Relaxed structures from a DFT study of S at the Σ5 (210)[001] symmetric tilt grain boundary in fcc Ir

They can include metastable forms and reference structures, such as a clean host or a free molecule. Learned potentials proposed many of the starting structures, and made any amorphous part.

A periodic cell (Ir149S), relaxed in r2SCAN with the first 25 atoms held:
150
Lattice="9.6125 4.2988 0 0 8.5976 0 0 0 26.6006" pbc="T T T"
Ir 0 0.479 1.174
Ir 1.923 4.778 1.174
Ir 5.767 4.778 1.174
Ir 3.845 9.077 1.174
Ir 7.69 9.077 1.174
Ir 0 3.017 1.84
Ir 3.845 3.017 1.84
Ir 1.923 7.316 1.84
Ir 5.767 7.316 1.84
Ir 7.69 11.615 1.84
Ir 0 2.996 24.702
Ir 3.845 2.996 24.702
Ir 1.923 7.295 24.702
Ir 5.767 7.295 24.702
Ir 7.69 11.594 24.702
Ir 0 0.45 25.368
Ir 1.923 4.749 25.368
Ir 5.767 4.749 25.368
Ir 3.845 9.048 25.368
Ir 7.69 9.048 25.368
Ir 1.922 2.208 26.577
Ir 0 6.507 26.577
Ir 3.845 6.507 26.577
Ir 7.69 6.507 26.577
Ir 5.767 10.806 26.577
Ir 1.922 1.301 2.747
Ir 7.69 5.602 2.748
Ir 5.767 9.9 2.748
Ir 0.002 5.601 2.754
Ir 3.843 5.6 2.754
Ir 1.923 3.859 3.64
Ir 5.769 3.864 3.646
Ir 0.002 8.16 3.645
Ir 3.843 8.16 3.645
Ir 7.688 8.163 3.646
Ir 0.001 2.164 4.454
Ir 3.843 2.164 4.453
Ir 1.923 6.455 4.47
Ir 5.767 6.461 4.454
Ir 7.691 10.76 4.454
Ir 3.85 4.734 5.33
Ir 7.691 4.739 5.326
Ir 1.922 9.04 5.329
Ir 5.766 9.038 5.326
Ir 9.608 9.034 5.331
Ir 1.922 3.027 6.238
Ir 5.766 3.028 6.227
Ir -0.001 7.323 6.226
Ir 3.846 7.322 6.226
Ir 7.691 7.328 6.228
Ir 1.922 5.614 7.025
Ir 5.78 5.621 7.025
Ir 9.611 5.619 7.007
Ir 3.846 9.918 7.007
Ir 7.679 9.92 7.025
Ir 0.003 3.894 7.927
Ir 3.842 3.894 7.927
Ir 7.69 3.904 7.915
Ir 1.922 8.201 7.905
Ir 5.768 8.202 7.915
Ir 1.923 2.187 8.821
Ir 3.852 6.477 8.774
Ir 7.685 6.478 8.781
Ir 5.772 10.777 8.78
Ir 9.606 10.775 8.774
Ir 0 0.485 9.59
Ir 1.923 4.768 9.589
Ir 5.755 4.774 9.605
Ir 3.846 9.083 9.591
Ir 7.701 9.074 9.605
Ir 0.011 3.003 10.527
Ir 3.835 3.003 10.527
Ir 5.755 7.329 10.492
Ir 1.923 7.364 10.467
Ir 7.701 11.629 10.491
Ir 1.923 1.317 11.369
Ir 0.001 5.589 11.382
Ir 3.842 5.589 11.383
Ir 7.674 5.604 11.4
Ir 5.783 9.903 11.4
Ir 5.758 3.838 12.067
Ir 7.7 8.136 12.067
Ir 3.861 8.208 12.06
Ir 9.597 12.506 12.06
S 1.922 4.816 12.416
Ir 3.882 2.051 13.29
Ir 5.783 6.386 13.273
Ir 9.577 6.351 13.289
Ir 7.674 10.685 13.273
Ir 1.924 6.818 13.367
Ir 1.922 3.731 14.344
Ir 5.774 3.814 14.472
Ir 3.9 8.121 14.495
Ir 7.686 8.113 14.472
Ir 9.56 12.42 14.495
Ir 1.923 1.255 15.136
Ir 3.865 5.565 15.148
Ir 7.671 5.577 15.145
Ir 5.787 9.875 15.146
Ir 9.593 9.864 15.149
Ir 0.002 2.977 16.014
Ir 3.844 2.977 16.012
Ir 1.923 7.294 16.055
Ir 5.772 7.302 16.073
Ir 7.686 11.602 16.073
Ir 1.922 4.705 16.877
Ir 5.764 4.732 16.943
Ir 7.694 9.031 16.943
Ir 9.609 4.731 16.954
Ir 3.849 9.029 16.954
Ir 1.923 2.132 17.742
Ir 0.007 6.427 17.749
Ir 3.839 6.427 17.748
Ir 7.697 6.432 17.758
Ir 5.76 10.731 17.758
Ir 0.004 3.855 18.615
Ir 3.843 3.855 18.615
Ir 7.687 3.86 18.632
Ir 1.923 8.159 18.631
Ir 5.772 8.159 18.632
Ir 0.003 1.275 19.531
Ir 1.922 5.564 19.498
Ir 5.769 5.576 19.525
Ir 3.841 9.872 19.531
Ir 7.688 9.875 19.525
Ir 1.924 2.984 20.302
Ir 5.765 2.984 20.309
Ir 0.003 7.279 20.307
Ir 3.844 7.279 20.307
Ir 7.694 7.283 20.309
Ir 0.001 4.7 21.208
Ir 3.844 4.7 21.207
Ir 7.691 4.701 21.214
Ir 1.922 9.001 21.218
Ir 5.765 8.999 21.214
Ir 0 2.128 22.088
Ir 3.845 2.128 22.088
Ir 1.922 6.422 22.079
Ir 5.769 6.425 22.085
Ir 7.689 10.725 22.085
Ir 1.922 3.827 22.892
Ir 5.768 3.829 22.895
Ir 0 8.126 22.894
Ir 3.845 8.126 22.894
Ir 7.69 8.128 22.895
Ir 1.922 1.272 23.791
Ir 0 5.571 23.786
Ir 3.845 5.571 23.786
Ir 7.69 5.574 23.791
Ir 5.767 9.873 23.792

A periodic cell (Ir149S), relaxed in r2SCAN with the first 25 atoms held:
150
Lattice="9.6125 4.2988 0 0 8.5976 0 0 0 26.6006" pbc="T T T"
Ir 0 0.479 1.174
Ir 1.923 4.778 1.174
Ir 5.767 4.778 1.174
Ir 3.845 9.077 1.174
Ir 7.69 9.077 1.174
Ir 0 3.017 1.84
Ir 3.845 3.017 1.84
Ir 1.923 7.316 1.84
Ir 5.767 7.316 1.84
Ir 7.69 11.615 1.84
Ir 0 2.996 24.702
Ir 3.845 2.996 24.702
Ir 1.923 7.295 24.702
Ir 5.767 7.295 24.702
Ir 7.69 11.594 24.702
Ir 0 0.45 25.368
Ir 1.923 4.749 25.368
Ir 5.767 4.749 25.368
Ir 3.845 9.048 25.368
Ir 7.69 9.048 25.368
Ir 1.922 2.208 26.577
Ir 0 6.507 26.577
Ir 3.845 6.507 26.577
Ir 7.69 6.507 26.577
Ir 5.767 10.806 26.577
Ir 1.922 1.297 2.747
Ir 7.69 5.597 2.747
Ir 5.768 9.895 2.748
Ir 0 5.595 2.753
Ir 3.845 5.594 2.753
Ir 1.922 3.853 3.647
Ir 5.767 3.854 3.644
Ir -0.001 8.151 3.645
Ir 3.845 8.151 3.644
Ir 7.69 8.153 3.644
Ir 0 2.152 4.452
Ir 3.844 2.152 4.452
Ir 1.923 6.447 4.461
Ir 5.769 6.449 4.455
Ir 7.688 10.748 4.455
Ir 0 4.723 5.333
Ir 3.844 4.723 5.332
Ir 7.691 4.724 5.326
Ir 1.921 9.024 5.32
Ir 5.765 9.023 5.326
Ir 1.922 3.007 6.237
Ir 5.763 3.007 6.229
Ir 0.002 7.303 6.231
Ir 3.842 7.302 6.231
Ir 7.693 7.306 6.229
Ir 0.003 1.297 7.007
Ir 1.922 5.586 7.041
Ir 5.769 5.598 7.014
Ir 3.841 9.895 7.007
Ir 7.689 9.897 7.014
Ir 0.003 3.875 7.926
Ir 3.841 3.875 7.925
Ir 7.686 3.88 7.908
Ir 1.923 8.18 7.909
Ir 5.772 8.179 7.908
Ir 1.922 2.153 8.798
Ir 0.006 6.447 8.79
Ir 3.838 6.448 8.79
Ir 7.697 6.452 8.782
Ir 5.76 10.751 8.782
Ir 5.764 4.752 9.594
Ir 9.608 4.751 9.584
Ir 3.848 9.05 9.584
Ir 7.693 9.052 9.594
Ir 1.922 4.724 9.661
Ir 0 2.995 10.525
Ir 3.844 2.994 10.527
Ir 1.922 7.312 10.481
Ir 5.772 7.32 10.467
Ir 7.684 11.62 10.466
Ir 1.922 1.271 11.406
Ir 3.864 5.581 11.39
Ir 7.67 5.593 11.396
Ir 5.786 9.892 11.396
Ir 9.591 9.88 11.391
Ir 3.898 8.137 12.043
Ir 9.559 12.436 12.043
Ir 5.772 3.834 12.067
Ir 7.684 8.133 12.068
Ir 1.923 3.745 12.193
Ir 1.923 6.817 13.154
Ir 3.878 2.054 13.254
Ir 5.783 6.389 13.273
Ir 9.579 6.353 13.255
Ir 7.675 10.688 13.273
S 1.924 4.822 14.123
Ir 5.758 3.822 14.473
Ir 7.702 8.121 14.473
Ir 3.86 8.194 14.479
Ir 9.598 12.492 14.479
Ir 7.675 5.591 15.141
Ir 5.783 9.89 15.142
Ir 1.923 1.304 15.172
Ir 0.002 5.576 15.161
Ir 3.845 5.576 15.162
Ir 0.012 2.99 16.012
Ir 3.834 2.99 16.012
Ir 5.755 7.314 16.046
Ir 7.702 11.614 16.047
Ir 1.923 7.351 16.074
Ir 0 0.468 16.948
Ir 5.756 4.757 16.934
Ir 3.846 9.066 16.948
Ir 7.702 9.057 16.933
Ir 1.923 4.75 16.95
Ir 1.923 2.169 17.72
Ir 3.852 6.459 17.767
Ir 7.685 6.46 17.76
Ir 5.773 10.759 17.76
Ir 9.606 10.757 17.768
Ir 0.003 3.876 18.614
Ir 3.842 3.876 18.615
Ir 7.691 3.886 18.626
Ir 1.923 8.183 18.636
Ir 5.769 8.184 18.626
Ir 1.922 5.593 19.514
Ir 5.779 5.601 19.514
Ir 9.611 5.599 19.532
Ir 3.847 9.898 19.532
Ir 7.678 9.9 19.514
Ir 1.923 3.006 20.302
Ir 5.768 3.007 20.312
Ir 0 7.302 20.314
Ir 3.846 7.302 20.314
Ir 7.691 7.306 20.311
Ir 3.85 4.713 21.21
Ir 7.692 4.718 21.214
Ir 1.923 9.019 21.211
Ir 5.766 9.016 21.214
Ir 9.608 9.012 21.21
Ir 0.001 2.141 22.087
Ir 3.844 2.141 22.088
Ir 1.923 6.431 22.071
Ir 5.767 6.438 22.087
Ir 7.691 10.738 22.087
Ir 1.923 3.835 22.9
Ir 5.769 3.84 22.893
Ir 0.002 8.136 22.894
Ir 3.843 8.136 22.895
Ir 7.689 8.139 22.893
Ir 1.923 1.277 23.792
Ir 0.001 5.578 23.786
Ir 3.843 5.578 23.785
Ir 7.69 5.579 23.791
Ir 5.766 9.878 23.791

A periodic cell (Ir149S), relaxed in r2SCAN with the first 25 atoms held:
150
Lattice="9.6125 4.2988 0 0 8.5976 0 0 0 26.6006" pbc="T T T"
Ir 0 0.479 1.174
Ir 1.923 4.778 1.174
Ir 5.767 4.778 1.174
Ir 3.845 9.077 1.174
Ir 7.69 9.077 1.174
Ir 0 3.017 1.84
Ir 3.845 3.017 1.84
Ir 1.923 7.316 1.84
Ir 5.767 7.316 1.84
Ir 7.69 11.615 1.84
Ir 0 2.996 24.702
Ir 3.845 2.996 24.702
Ir 1.923 7.295 24.702
Ir 5.767 7.295 24.702
Ir 7.69 11.594 24.702
Ir 0 0.45 25.368
Ir 1.923 4.749 25.368
Ir 5.767 4.749 25.368
Ir 3.845 9.048 25.368
Ir 7.69 9.048 25.368
Ir 1.922 2.208 26.577
Ir 0 6.507 26.577
Ir 3.845 6.507 26.577
Ir 7.69 6.507 26.577
Ir 5.767 10.806 26.577
Ir 1.922 1.299 2.744
Ir 0 5.597 2.745
Ir 3.844 5.597 2.748
Ir 7.69 5.598 2.745
Ir 5.768 9.897 2.745
Ir 1.923 3.856 3.639
Ir 5.768 3.858 3.636
Ir 0 8.156 3.639
Ir 3.845 8.154 3.64
Ir 7.69 8.155 3.639
Ir -0.001 2.155 4.448
Ir 3.848 2.154 4.443
Ir 1.922 6.455 4.447
Ir 5.767 6.454 4.447
Ir 7.69 10.753 4.447
Ir 3.844 4.728 5.324
Ir 7.69 4.731 5.319
Ir 1.922 9.029 5.321
Ir 5.766 9.028 5.32
Ir 9.61 9.027 5.319
Ir 1.921 3.014 6.212
Ir 5.771 3.015 6.217
Ir -0.001 7.313 6.219
Ir 3.844 7.314 6.224
Ir 7.689 7.312 6.22
Ir 0.004 1.306 7.001
Ir 1.919 5.605 6.998
Ir 5.768 5.605 7.001
Ir 3.844 9.906 7.004
Ir 7.688 9.905 6.999
Ir 3.842 3.892 7.884
Ir 7.688 3.884 7.903
Ir 1.925 8.186 7.907
Ir 5.766 8.183 7.904
Ir 9.611 8.186 7.91
Ir 1.923 2.163 8.773
Ir 0.004 6.464 8.769
Ir 3.844 6.46 8.777
Ir 7.693 6.453 8.765
Ir 5.766 10.766 8.768
Ir 1.924 4.761 9.578
Ir 5.763 4.756 9.587
Ir 9.61 4.754 9.58
Ir 7.7 9.049 9.574
Ir 3.851 9.077 9.596
Ir 3.846 3.035 10.479
Ir 1.917 7.305 10.477
Ir 5.775 7.302 10.469
Ir 9.608 7.304 10.482
Ir 7.695 11.61 10.476
Ir 5.803 9.892 11.312
Ir 1.891 1.322 11.41
Ir 3.852 5.533 11.394
Ir 7.693 5.596 11.384
Ir 9.593 9.903 11.382
Ir 3.878 8.08 12.03
Ir 5.788 3.832 12.078
Ir 1.886 3.897 12.074
Ir 7.684 8.138 12.062
Ir 9.604 12.434 12.068
Ir 1.925 6.403 13.272
Ir 5.749 6.414 13.269
Ir 9.568 6.4 13.272
S 3.309 10.005 13.272
Ir 7.644 10.659 13.275
Ir 5.788 3.816 14.461
Ir 1.886 3.882 14.464
Ir 3.877 8.067 14.509
Ir 7.683 8.121 14.478
Ir 9.604 12.417 14.472
Ir 1.89 1.308 15.13
Ir 3.854 5.52 15.147
Ir 7.693 5.582 15.157
Ir 5.802 9.878 15.229
Ir 9.594 9.889 15.159
Ir 3.845 3.021 16.062
Ir 1.918 7.29 16.062
Ir 5.774 7.287 16.07
Ir 9.608 7.289 16.058
Ir 7.695 11.593 16.063
Ir 3.85 9.059 16.944
Ir 1.924 4.743 16.96
Ir 5.763 4.737 16.951
Ir 9.609 4.735 16.959
Ir 7.7 9.03 16.964
Ir 1.922 2.145 17.768
Ir 0.004 6.445 17.771
Ir 3.843 6.441 17.763
Ir 7.693 6.434 17.774
Ir 5.766 10.747 17.773
Ir 7.688 3.866 18.639
Ir 1.925 8.167 18.634
Ir 5.766 8.164 18.636
Ir 9.61 8.167 18.63
Ir 3.841 3.874 18.657
Ir 0.003 1.285 19.538
Ir 1.919 5.584 19.541
Ir 5.769 5.584 19.538
Ir 3.843 9.885 19.535
Ir 7.688 9.884 19.54
Ir 1.921 2.992 20.327
Ir 5.771 2.994 20.322
Ir 0 7.291 20.32
Ir 3.844 7.293 20.315
Ir 7.69 7.291 20.318
Ir 3.844 4.706 21.216
Ir 7.689 4.708 21.222
Ir 1.922 9.007 21.22
Ir 5.766 9.006 21.22
Ir 9.61 9.005 21.221
Ir 0 2.132 22.093
Ir 3.848 2.131 22.098
Ir 1.922 6.432 22.093
Ir 5.767 6.431 22.093
Ir 7.691 10.73 22.093
Ir 1.922 3.831 22.899
Ir 5.768 3.834 22.903
Ir 0 8.132 22.9
Ir 3.845 8.13 22.898
Ir 7.69 8.131 22.9
Ir 1.922 1.276 23.795
Ir 0 5.574 23.794
Ir 3.845 5.573 23.792
Ir 7.689 5.575 23.794
Ir 5.768 9.874 23.794

A periodic cell (Ir150S), relaxed in r2SCAN with the first 25 atoms held:
151
Lattice="9.6125 4.2988 0 0 8.5976 0 0 0 26.6006" pbc="T T T"
Ir 0 0.479 1.174
Ir 1.923 4.778 1.174
Ir 5.767 4.778 1.174
Ir 3.845 9.077 1.174
Ir 7.69 9.077 1.174
Ir 0 3.017 1.84
Ir 3.845 3.017 1.84
Ir 1.923 7.316 1.84
Ir 5.767 7.316 1.84
Ir 7.69 11.615 1.84
Ir 0 2.996 24.702
Ir 3.845 2.996 24.702
Ir 1.923 7.295 24.702
Ir 5.767 7.295 24.702
Ir 7.69 11.594 24.702
Ir 0 0.45 25.368
Ir 1.923 4.749 25.368
Ir 5.767 4.749 25.368
Ir 3.845 9.048 25.368
Ir 7.69 9.048 25.368
Ir 1.922 2.208 26.577
Ir 0 6.507 26.577
Ir 3.845 6.507 26.577
Ir 7.69 6.507 26.577
Ir 5.767 10.806 26.577
Ir 1.922 1.298 2.74
Ir -0.001 5.597 2.74
Ir 3.846 5.599 2.737
Ir 7.69 5.597 2.739
Ir 5.767 9.897 2.737
Ir 1.924 3.854 3.63
Ir 5.767 3.855 3.633
Ir 3.844 8.153 3.633
Ir 7.69 8.152 3.633
Ir 9.61 12.452 3.634
Ir -0.001 2.151 4.44
Ir 3.845 2.152 4.441
Ir 1.922 6.452 4.437
Ir 5.767 6.451 4.441
Ir 7.688 10.751 4.437
Ir 3.845 4.726 5.309
Ir 7.69 4.725 5.313
Ir 1.921 9.024 5.312
Ir 5.767 9.024 5.309
Ir 9.611 9.026 5.305
Ir 1.922 3.013 6.192
Ir 5.769 3.01 6.205
Ir 3.842 7.306 6.208
Ir 7.694 7.304 6.21
Ir 9.611 11.607 6.212
Ir 0.004 1.3 6.999
Ir 1.917 5.596 6.983
Ir 5.77 5.601 6.992
Ir 3.837 9.899 6.987
Ir 7.689 9.897 6.984
Ir 0.004 3.881 7.882
Ir 3.847 3.886 7.887
Ir 7.691 3.881 7.892
Ir 1.917 8.175 7.894
Ir 5.769 8.174 7.88
Ir 5.755 10.747 8.738
Ir 1.916 2.154 8.756
Ir -0.001 6.448 8.762
Ir 3.838 6.451 8.753
Ir 7.703 6.457 8.768
Ir 9.605 4.747 9.582
Ir 1.918 4.751 9.559
Ir 5.766 4.752 9.575
Ir 3.857 9.038 9.553
Ir 7.682 9.056 9.559
Ir 3.85 3.038 10.441
Ir 5.767 7.313 10.432
Ir 7.662 11.606 10.431
Ir 1.933 7.282 10.465
Ir 9.607 7.306 10.491
Ir 2.052 1.288 11.312
Ir 9.609 9.823 11.342
Ir 3.865 5.594 11.374
Ir 7.674 5.596 11.371
Ir 5.737 9.909 11.364
Ir 1.962 3.879 12.046
Ir 7.576 8.204 12.027
Ir 9.524 12.297 12.026
Ir 5.767 3.835 12.056
Ir 3.881 8.107 12.06
S 1.064 0.953 13.268
Ir 3.951 2.127 13.272
Ir 1.945 6.336 13.276
Ir 5.77 6.369 13.274
Ir 9.453 7.023 13.264
Ir 7.683 10.71 13.272
Ir 5.77 3.818 14.485
Ir 1.966 3.86 14.494
Ir 3.881 8.087 14.48
Ir 7.579 8.188 14.512
Ir 9.534 12.283 14.517
Ir 2.051 1.27 15.228
Ir -0.001 5.509 15.2
Ir 3.866 5.577 15.169
Ir 7.677 5.58 15.17
Ir 5.739 9.893 15.175
Ir 9.609 7.289 16.048
Ir 3.851 3.019 16.099
Ir 1.934 7.263 16.076
Ir 5.769 7.295 16.106
Ir 7.666 11.588 16.107
Ir 1.92 4.729 16.98
Ir 5.769 4.731 16.964
Ir 9.607 4.727 16.959
Ir 3.858 9.016 16.986
Ir 7.684 9.036 16.98
Ir 1.917 2.133 17.785
Ir 0 6.426 17.78
Ir 3.841 6.429 17.788
Ir 7.704 6.436 17.771
Ir 5.757 10.726 17.801
Ir 7.692 3.86 18.65
Ir 1.919 8.154 18.648
Ir 0.005 3.86 18.659
Ir 3.849 3.865 18.653
Ir 5.77 8.152 18.661
Ir 0.005 1.277 19.541
Ir 5.771 5.578 19.548
Ir 1.919 5.573 19.557
Ir 3.838 9.876 19.552
Ir 7.69 9.874 19.556
Ir 1.923 2.989 20.346
Ir 5.77 2.986 20.333
Ir 0.001 7.284 20.328
Ir 3.843 7.282 20.332
Ir 7.694 7.28 20.329
Ir -0.001 4.703 21.234
Ir 3.846 4.702 21.232
Ir 7.691 4.701 21.228
Ir 1.921 9.001 21.229
Ir 5.768 9 21.231
Ir 0 2.126 22.101
Ir 3.846 2.127 22.101
Ir 1.923 6.428 22.103
Ir 5.768 6.428 22.1
Ir 7.688 10.726 22.104
Ir 1.925 3.829 22.909
Ir 5.767 3.83 22.906
Ir 3.845 8.127 22.906
Ir 7.69 8.127 22.907
Ir 9.611 12.426 22.905
Ir 1.923 1.274 23.799
Ir 0 5.573 23.799
Ir 3.846 5.576 23.802
Ir 7.69 5.574 23.799
Ir 5.768 9.873 23.802

A periodic cell (Ir150S), relaxed in r2SCAN with the first 25 atoms held:
151
Lattice="9.6125 4.2988 0 0 8.5976 0 0 0 26.6006" pbc="T T T"
Ir 0 0.479 1.174
Ir 1.923 4.778 1.174
Ir 5.767 4.778 1.174
Ir 3.845 9.077 1.174
Ir 7.69 9.077 1.174
Ir 0 3.017 1.84
Ir 3.845 3.017 1.84
Ir 1.923 7.316 1.84
Ir 5.767 7.316 1.84
Ir 7.69 11.615 1.84
Ir 0 2.996 24.702
Ir 3.845 2.996 24.702
Ir 1.923 7.295 24.702
Ir 5.767 7.295 24.702
Ir 7.69 11.594 24.702
Ir 0 0.45 25.368
Ir 1.923 4.749 25.368
Ir 5.767 4.749 25.368
Ir 3.845 9.048 25.368
Ir 7.69 9.048 25.368
Ir 1.922 2.208 26.577
Ir 0 6.507 26.577
Ir 3.845 6.507 26.577
Ir 7.69 6.507 26.577
Ir 5.767 10.806 26.577
Ir 1.923 1.299 2.737
Ir -0.001 5.6 2.734
Ir 3.846 5.599 2.734
Ir 7.689 5.598 2.736
Ir 5.768 9.897 2.736
Ir 1.923 3.856 3.623
Ir 5.768 3.855 3.629
Ir 3.847 8.154 3.63
Ir 7.691 8.154 3.629
Ir 9.611 12.453 3.63
Ir 0.001 2.154 4.435
Ir 3.845 2.154 4.434
Ir 1.923 6.456 4.428
Ir 5.767 6.453 4.436
Ir 7.69 10.752 4.436
Ir 3.846 4.729 5.301
Ir 7.688 4.728 5.306
Ir 1.922 9.024 5.306
Ir 5.769 9.027 5.306
Ir 9.61 9.028 5.301
Ir 1.923 3.013 6.179
Ir 5.765 3.012 6.198
Ir 0 7.309 6.202
Ir 3.846 7.31 6.202
Ir 7.694 7.311 6.199
Ir 0.001 1.302 6.983
Ir 1.923 5.609 6.966
Ir 5.771 5.603 6.985
Ir 3.846 9.9 6.983
Ir 7.688 9.901 6.985
Ir 0.01 3.888 7.866
Ir 3.837 3.888 7.865
Ir 7.692 3.882 7.883
Ir 1.923 8.175 7.883
Ir 5.768 8.181 7.883
Ir 1.923 2.164 8.726
Ir 0 6.454 8.747
Ir 3.846 6.455 8.747
Ir 7.689 6.455 8.743
Ir 5.77 10.754 8.743
Ir 1.923 4.749 9.535
Ir 5.765 4.754 9.565
Ir 9.606 4.751 9.562
Ir 3.853 9.051 9.562
Ir 7.693 9.053 9.565
Ir 3.86 3.035 10.425
Ir 5.771 7.308 10.443
Ir 9.599 7.333 10.425
Ir 7.687 11.607 10.443
Ir 1.923 7.284 10.471
Ir 1.923 1.212 11.23
Ir 7.669 5.578 11.333
Ir 5.789 9.877 11.334
Ir 3.879 5.588 11.355
Ir 9.58 9.886 11.356
Ir 5.788 3.836 12.044
Ir 1.923 3.978 12.015
Ir 7.67 8.135 12.044
Ir 3.873 8.106 12.056
Ir 9.586 12.404 12.056
S 1.922 2.063 13.272
Ir 4.178 2.054 13.268
Ir 1.924 6.391 13.269
Ir 5.764 6.36 13.27
Ir 9.28 6.35 13.267
Ir 7.699 10.661 13.271
Ir 5.792 3.826 14.495
Ir 1.927 3.973 14.522
Ir 3.873 8.097 14.482
Ir 7.67 8.125 14.495
Ir 9.59 12.394 14.482
Ir 3.882 5.58 15.186
Ir 7.671 5.57 15.206
Ir 5.79 9.869 15.205
Ir 9.581 9.878 15.185
Ir 1.924 1.202 15.311
Ir 3.861 3.025 16.114
Ir 1.925 7.274 16.069
Ir 5.772 7.299 16.097
Ir 9.601 7.323 16.114
Ir 7.69 11.597 16.097
Ir 1.925 4.736 17.004
Ir 5.767 4.742 16.974
Ir 9.607 4.738 16.976
Ir 3.855 9.037 16.976
Ir 7.694 9.041 16.973
Ir 1.924 2.151 17.814
Ir 0.001 6.44 17.793
Ir 3.847 6.441 17.793
Ir 7.691 6.442 17.796
Ir 5.771 10.741 17.796
Ir 0.011 3.874 18.675
Ir 3.839 3.874 18.675
Ir 7.693 3.869 18.657
Ir 1.924 8.162 18.657
Ir 5.769 8.167 18.657
Ir 0.001 1.286 19.556
Ir 1.924 5.592 19.574
Ir 5.772 5.586 19.554
Ir 3.846 9.884 19.556
Ir 7.689 9.885 19.554
Ir 5.766 2.993 20.34
Ir 0.001 7.291 20.337
Ir 3.848 7.292 20.337
Ir 7.695 7.293 20.34
Ir 1.924 2.994 20.359
Ir 3.847 4.71 21.239
Ir 7.689 4.709 21.235
Ir 1.923 9.006 21.235
Ir 5.77 9.008 21.234
Ir 9.611 9.009 21.239
Ir 0.002 2.133 22.106
Ir 3.846 2.133 22.106
Ir 1.924 6.436 22.113
Ir 5.768 6.433 22.104
Ir 7.691 10.732 22.105
Ir 1.924 3.833 22.915
Ir 5.768 3.833 22.91
Ir -0.001 8.132 22.908
Ir 3.847 8.132 22.909
Ir 7.691 8.132 22.91
Ir 1.923 1.278 23.802
Ir -0.001 5.578 23.806
Ir 3.846 5.578 23.805
Ir 7.689 5.576 23.803
Ir 5.768 9.875 23.803
